Relaxed crystal structures

Cs2KTiF6 (Immm), relaxed in r2SCAN+U:
{"group": "Immm", "cell": {"a": 6.371, "b": 6.471, "c": 9.157}, "sites": [["Cs", "4i", 0, 0, 0.2513], ["K", "2b", 0, 0.5, 0.5], ["Ti", "2d", 0.5, 0, 0.5], ["F", "4j", 0.5, 0, 0.2803], ["F", "8n", 0.2141, 0.2798, 0]]}

CsTi2F7 (P4/mmm), relaxed in r2SCAN+U:
{"group": "P4/mmm", "cell": {"a": 4.016, "c": 10.409}, "sites": [["Cs", "1d", 0.5, 0.5, 0.5], ["Ti", "2g", 0, 0, 0.189], ["F", "1a", 0, 0, 0], ["F", "2g", 0, 0, 0.3698], ["F", "4i", 0, 0.5, 0.1921]]}

KTi2F7 (C2), relaxed in r2SCAN+U:
{"group": "C2", "cell": {"a": 5.789, "b": 5.543, "c": 10.195, "beta": 96.88}, "sites": [["K", "2a", 0, 0, 0], ["Ti", "4c", 0.041, 0.5712, 0.6943], ["F", "2b", 0, 0.5665, 0.5], ["F", "4c", 0.0883, 0.5816, 0.8807], ["F", "4c", 0.2059, 0.8232, 0.3002], ["F", "4c", 0.2074, 0.3214, 0.3053]]}

KSc2F7 (C2), no spin, relaxed in r2SCAN+U:
{"group": "C2", "cell": {"a": 5.776, "b": 5.691, "c": 10.686, "beta": 98.29}, "sites": [["K", "2a", 0, 0, 0], ["Sc", "4c", 0.0497, 0.6236, 0.6916], ["F", "2b", 0, 0.6244, 0.5], ["F", "4c", 0.105, 0.6286, 0.8773], ["F", "4c", 0.1957, 0.8767, 0.3032], ["F", "4c", 0.1996, 0.3743, 0.309]]}

KTi2F7 (I4/mmm), relaxed in r2SCAN+U:
{"group": "I4/mmm", "cell": {"a": 4.037, "c": 15.625}, "sites": [["K", "2b", 0, 0, 0.5], ["Ti", "4e", 0, 0, 0.1367], ["F", "2a", 0, 0, 0], ["F", "4e", 0, 0, 0.2505], ["F", "8g", 0, 0.5, 0.1142]]}
